Relaxed structures from a DFT study of these cases:
- NdInO3 (Pnma)
- perovskite NdInO3; stress-free
- ilmenite-type NdInO3; stress-free
- 4H hexagonal NdInO3; stress-free

They can include metastable forms, forms that only their symmetry keeps from distorting, and reference structures, such as a clean host or a free molecule. Many lattices were held, and may come from another functional. Learned potentials proposed many of the starting structures, and made any amorphous part.

A crystal, started in the perovskite structure (NdInO3), relaxed in PBEsol with the lattice free:
{"group": "Pnma", "cell": {"a": 5.925, "b": 8.148, "c": 5.609}, "sites": [["In", "4a", 0, 0, 0], ["Nd", "4c", 0.0642, 0.75, 0.5213], ["O", "4c", 0.0534, 0.25, 0.8732], ["O", "8d", 0.1952, 0.066, 0.3081]]}

A crystal, started in the perovskite structure (NdInO3), relaxed in r2SCAN+rVV10 with the lattice free:
{"group": "Pnma", "cell": {"a": 5.928, "b": 8.141, "c": 5.622}, "sites": [["In", "4a", 0, 0, 0], ["Nd", "4c", 0.0626, 0.75, 0.5194], ["O", "4c", 0.0507, 0.25, 0.877], ["O", "8d", 0.195, 0.0636, 0.3086]]}

A crystal, started in the perovskite structure (NdInO3), relaxed in LDA with the lattice free:
{"group": "Pnma", "cell": {"a": 5.886, "b": 8.053, "c": 5.561}, "sites": [["In", "4a", 0, 0, 0], ["Nd", "4c", 0.0654, 0.75, 0.5213], ["O", "4c", 0.052, 0.25, 0.8743], ["O", "8d", 0.1951, 0.0649, 0.3088]]}

A crystal, started in the ilmenite structure (NdInO3), relaxed in PBEsol with the lattice free:
{"group": "R-3", "cell": {"a": 5.759, "c": 15.086}, "sites": [["In", "6c", 0, 0, 0.1479], ["Nd", "6c", 0, 0, 0.3664], ["O", "18f", 0.0256, 0.7214, 0.7527]]}

A crystal, started in the ilmenite structure (NdInO3), loosely relaxed in r2SCAN+rVV10 with the lattice free:
{"group": "R-3", "cell": {"a": 5.762, "c": 15.112}, "sites": [["In", "6c", 0, 0, 0.1482], ["Nd", "6c", 0, 0, 0.3671], ["O", "18f", 0.027, 0.7219, 0.7531]]}

A crystal, started in the ilmenite structure (NdInO3), loosely relaxed in LDA with the lattice free:
{"group": "R-3", "cell": {"a": 5.715, "c": 14.919}, "sites": [["In", "6c", 0, 0, 0.1477], ["Nd", "6c", 0, 0, 0.3669], ["O", "18f", 0.027, 0.7229, 0.7527]]}

A crystal, started in the hexagonal perovskite structure (NdInO3), loosely relaxed in PBEsol with the lattice free:
{"group": "C222_1", "cell": {"a": 5.581, "b": 10.54, "c": 10.522}, "sites": [["In", "8c", 0.1878, 0.4805, 0.3579], ["Nd", "8c", 0.1937, 0.17, 0.3994], ["O", "4a", 0.1098, 0.5, 0], ["O", "4b", 0, 0.0346, 0.25], ["O", "4b", 0, 0.3308, 0.25], ["O", "4b", 0, 0.3795, 0.75], ["O", "8c", 0.1705, 0.1425, 0.9977]]}

A crystal, started in the hexagonal perovskite structure (NdInO3), relaxed in PBEsol with the lattice free:
{"group": "P31c", "cell": {"a": 5.728, "c": 10.374}, "sites": [["In", "2b", "1/3", "2/3", 0.1025], ["In", "2b", "1/3", "2/3", 0.3871], ["Nd", "2a", 0, 0, 0.0885], ["Nd", "2b", "1/3", "2/3", 0.8005], ["O", "6c", 0.0213, 0.3754, 0.9765], ["O", "6c", 0.0608, 0.7049, 0.2318]]}

A crystal, started in the hexagonal perovskite structure (NdInO3), loosely relaxed in r2SCAN+rVV10 with the lattice free:
{"group": "P31c", "cell": {"a": 5.743, "c": 10.331}, "sites": [["In", "2b", "1/3", "2/3", 0.1023], ["In", "2b", "1/3", "2/3", 0.3869], ["Nd", "2a", 0, 0, 0.0864], ["Nd", "2b", "1/3", "2/3", 0.7978], ["O", "6c", 0.0197, 0.3784, 0.9776], ["O", "6c", 0.0635, 0.707, 0.2324]]}

A crystal, started in the hexagonal perovskite structure (NdInO3), loosely relaxed in LDA with the lattice free:
{"group": "P31c", "cell": {"a": 5.68, "c": 10.271}, "sites": [["In", "2b", "1/3", "2/3", 0.1024], ["In", "2b", "1/3", "2/3", 0.3869], ["Nd", "2a", 0, 0, 0.0876], ["Nd", "2b", "1/3", "2/3", 0.7996], ["O", "6c", 0.0211, 0.3768, 0.9766], ["O", "6c", 0.0627, 0.7072, 0.2323]]}
